Relaxed structures from a DFT study of CH3NCH2 adsorbed on Si-terminated TaSi2(10-12)

They can include metastable forms and reference structures, such as a clean host or a free molecule. Learned potentials proposed many of the starting structures, and made any amorphous part.

A slab (C2H5NSi60Ta27), relaxed in rev-vdW-DF2 with the first 45 atoms held:
95
Lattice="14.3049 0 0 -4.6427 10.6756 0 0 0 25" pbc="T T F"
Si 10.787 1.638 6
Si 6.519 2.264 6.038
Si -0.298 5.197 6
Si 9.74 5.822 6.038
Si 2.923 8.755 6
Si -1.344 9.381 6.038
Si 13.721 0.529 6.488
Si 2.636 4.087 6.488
Si 5.857 7.646 6.488
Ta 8.317 0.564 6.88
Si 4.068 1.101 6.86
Ta 11.538 4.123 6.88
Si 7.289 4.66 6.86
Ta 0.454 7.681 6.88
Si 10.509 8.218 6.86
Ta 0.257 3.004 7.31
Ta 3.478 6.563 7.31
Ta 6.698 10.121 7.31
Ta 1.67 0.107 7.74
Ta 4.891 3.665 7.74
Ta 8.112 7.224 7.74
Si 9.069 3.049 7.759
Si -2.015 6.607 7.759
Si 1.205 10.166 7.759
Si 12.182 1.921 8.132
Si 1.098 5.48 8.132
Si 4.319 9.038 8.132
Si 6.761 2.045 8.581
Si 2.493 2.671 8.62
Si 9.981 5.604 8.581
Si 5.714 6.229 8.62
Si -1.103 9.162 8.581
Si 8.935 9.788 8.62
Si 9.695 0.936 9.069
Si -1.389 4.494 9.069
Si 1.831 8.053 9.069
Si 0.042 1.508 9.442
Si 3.263 5.067 9.442
Si 6.483 8.625 9.442
Ta 4.291 0.971 9.461
Ta 7.512 4.53 9.461
Ta 10.733 8.088 9.461
Ta 10.536 3.411 9.891
Ta -0.548 6.97 9.891
Ta 2.672 10.528 9.891
Ta 11.947 0.515 10.303
Si 5.058 3.451 10.307
Ta 0.876 4.067 10.306
Si 8.272 7.003 10.309
Ta 4.084 7.632 10.291
Si -2.819 10.559 10.301
Si 8.181 2.314 10.695
Si 11.404 5.88 10.691
Si 0.311 9.441 10.689
Si 12.779 3.086 11.175
Si 5.931 6.028 11.243
Si 1.685 6.635 11.154
Si 9.143 9.573 11.238
Si 4.918 10.207 11.183
Si 2.703 2.438 11.333
Si 8.887 4.93 11.704
Si -2.212 8.477 11.704
Si 5.609 1.337 11.776
Ta 0.287 1.407 12.028
Ta 3.51 5.003 12.001
Ta 6.734 8.529 12.029
Si 10.407 1.919 12.21
Si -0.696 5.47 12.207
Si 2.566 9.02 12.166
Ta 3.312 0.171 12.446
Ta 6.581 3.8 12.354
Ta 9.781 7.345 12.377
Ta 11.137 4.481 12.84
Ta 0.068 8.036 12.817
Si 12.224 0.262 12.949
Ta 7.902 0.915 12.853
Si 1.112 3.855 12.94
Si 4.36 7.389 12.923
Si 4.261 2.866 13.226
Si 7.374 6.226 13.235
Si -3.775 9.772 13.247
Si 12.738 2.628 13.582
Si 8.875 3.304 13.604
Si 1.748 6.266 13.569
Si -2.189 6.878 13.623
Si 4.891 9.764 13.587
Si 0.964 10.413 13.74
N 4.042 0.491 14.571
C 3.971 1.939 14.868
H 2.964 2.178 15.258
H -0.972 9.306 15.528
H 4.712 2.236 15.636
C -1.068 10.381 15.732
H -2.131 10.604 15.922
H -0.476 10.639 16.629

A slab (C2H5NSi60Ta27), relaxed in rev-vdW-DF2 with the first 45 atoms held:
95
Lattice="14.3049 0 0 -4.6427 10.6756 0 0 0 25" pbc="T T F"
Si 10.787 1.638 6
Si 6.519 2.264 6.038
Si -0.298 5.197 6
Si 9.74 5.822 6.038
Si 2.923 8.755 6
Si -1.344 9.381 6.038
Si 13.721 0.529 6.488
Si 2.636 4.087 6.488
Si 5.857 7.646 6.488
Ta 8.317 0.564 6.88
Si 4.068 1.101 6.86
Ta 11.538 4.123 6.88
Si 7.289 4.66 6.86
Ta 0.454 7.681 6.88
Si 10.509 8.218 6.86
Ta 0.257 3.004 7.31
Ta 3.478 6.563 7.31
Ta 6.698 10.121 7.31
Ta 1.67 0.107 7.74
Ta 4.891 3.665 7.74
Ta 8.112 7.224 7.74
Si 9.069 3.049 7.759
Si -2.015 6.607 7.759
Si 1.205 10.166 7.759
Si 12.182 1.921 8.132
Si 1.098 5.48 8.132
Si 4.319 9.038 8.132
Si 6.761 2.045 8.581
Si 2.493 2.671 8.62
Si 9.981 5.604 8.581
Si 5.714 6.229 8.62
Si -1.103 9.162 8.581
Si 8.935 9.788 8.62
Si 9.695 0.936 9.069
Si -1.389 4.494 9.069
Si 1.831 8.053 9.069
Si 0.042 1.508 9.442
Si 3.263 5.067 9.442
Si 6.483 8.625 9.442
Ta 4.291 0.971 9.461
Ta 7.512 4.53 9.461
Ta 10.733 8.088 9.461
Ta 10.536 3.411 9.891
Ta -0.548 6.97 9.891
Ta 2.672 10.528 9.891
Ta 11.949 0.515 10.3
Si 5.056 3.446 10.316
Ta 0.871 4.073 10.293
Si 8.267 7 10.308
Ta 4.089 7.621 10.287
Si -2.817 10.562 10.313
Si 8.18 2.327 10.688
Si 11.399 5.887 10.693
Si 0.312 9.442 10.687
Si 12.771 3.091 11.171
Si 1.687 6.637 11.168
Si 9.142 9.575 11.24
Si 4.926 10.193 11.169
Si 2.684 2.446 11.279
Si 5.924 6.014 11.258
Si 8.87 4.924 11.717
Si -2.222 8.492 11.715
Si 5.635 1.339 11.765
Ta 0.266 1.415 12.012
Ta 3.489 4.981 12.023
Ta 6.735 8.517 12.025
Si 10.417 1.922 12.206
Si -0.711 5.498 12.213
Si 2.57 9.027 12.195
Ta 3.299 0.222 12.434
Ta 6.561 3.783 12.388
Ta 9.766 7.352 12.378
Ta 7.948 0.911 12.808
Ta 11.131 4.484 12.838
Ta 0.053 8.044 12.817
Si 12.22 0.263 12.945
Si 1.06 3.865 12.91
Si 4.343 7.378 12.926
Si 4.205 2.775 13.203
Si 7.364 6.221 13.247
Si -3.769 9.789 13.25
Si 12.737 2.636 13.575
Si 8.88 3.293 13.611
Si 1.695 6.237 13.584
Si -2.208 6.9 13.633
Si 4.897 9.739 13.571
Si 1.006 10.421 13.657
N 3.651 1.479 14.402
H 1.779 2.337 14.938
C 4.821 0.809 15.061
C 2.632 1.834 15.413
H 5.468 1.539 15.58
H 4.427 0.1 15.808
H 2.268 0.913 15.895
H 3.068 2.5 16.177

A slab (C2H5NSi60Ta27), relaxed in rev-vdW-DF2 with the first 45 atoms held:
95
Lattice="14.3049 0 0 -4.6427 10.6756 0 0 0 25" pbc="T T F"
Si 10.787 1.638 6
Si 6.519 2.264 6.038
Si -0.298 5.197 6
Si 9.74 5.822 6.038
Si 2.923 8.755 6
Si -1.344 9.381 6.038
Si 13.721 0.529 6.488
Si 2.636 4.087 6.488
Si 5.857 7.646 6.488
Ta 8.317 0.564 6.88
Si 4.068 1.101 6.86
Ta 11.538 4.123 6.88
Si 7.289 4.66 6.86
Ta 0.454 7.681 6.88
Si 10.509 8.218 6.86
Ta 0.257 3.004 7.31
Ta 3.478 6.563 7.31
Ta 6.698 10.121 7.31
Ta 1.67 0.107 7.74
Ta 4.891 3.665 7.74
Ta 8.112 7.224 7.74
Si 9.069 3.049 7.759
Si -2.015 6.607 7.759
Si 1.205 10.166 7.759
Si 12.182 1.921 8.132
Si 1.098 5.48 8.132
Si 4.319 9.038 8.132
Si 6.761 2.045 8.581
Si 2.493 2.671 8.62
Si 9.981 5.604 8.581
Si 5.714 6.229 8.62
Si -1.103 9.162 8.581
Si 8.935 9.788 8.62
Si 9.695 0.936 9.069
Si -1.389 4.494 9.069
Si 1.831 8.053 9.069
Si 0.042 1.508 9.442
Si 3.263 5.067 9.442
Si 6.483 8.625 9.442
Ta 4.291 0.971 9.461
Ta 7.512 4.53 9.461
Ta 10.733 8.088 9.461
Ta 10.536 3.411 9.891
Ta -0.548 6.97 9.891
Ta 2.672 10.528 9.891
Ta 11.944 0.511 10.305
Si 5.032 3.444 10.305
Ta 0.86 4.068 10.299
Si 8.267 7.005 10.313
Si -2.826 10.551 10.321
Ta 4.096 7.629 10.355
Si 8.165 2.345 10.679
Si 11.392 5.887 10.698
Si 0.289 9.441 10.691
Si 2.705 2.452 11.241
Si 12.778 3.072 11.164
Si 5.982 5.986 11.153
Si 1.708 6.644 11.199
Si 4.925 10.248 11.197
Si 9.145 9.572 11.258
Si 5.627 1.384 11.736
Si 8.873 4.917 11.694
Si -2.231 8.479 11.725
Ta 0.284 1.399 12.024
Ta 3.498 4.944 12.027
Ta 6.713 8.518 12.037
Si 2.487 9.005 12.096
Si 10.39 1.925 12.173
Si -0.691 5.465 12.192
Ta 3.307 0.243 12.413
Ta 6.53 3.787 12.377
Ta 9.748 7.344 12.395
Ta 7.905 0.916 12.832
Ta 11.123 4.459 12.834
Ta 0.03 7.991 12.829
Si 12.228 0.25 12.943
Si 1.123 3.773 12.944
Si 4.685 7.005 13.085
Si 4.098 2.671 13.26
Si 7.333 6.217 13.255
Si -3.728 9.776 13.256
Si 4.512 9.303 13.421
Si 0.984 10.314 13.516
Si 12.766 2.639 13.565
Si 8.842 3.341 13.597
Si 1.57 6.093 13.581
Si -2.239 6.85 13.606
N 3.986 10.565 14.665
C 2.546 10.629 14.991
H 10.544 0.477 15.309
H 2.194 9.682 15.439
C 9.523 0.417 15.711
H 6.991 0.786 15.68
H 9.201 1.428 16.008
H 4.873 10.427 16.59
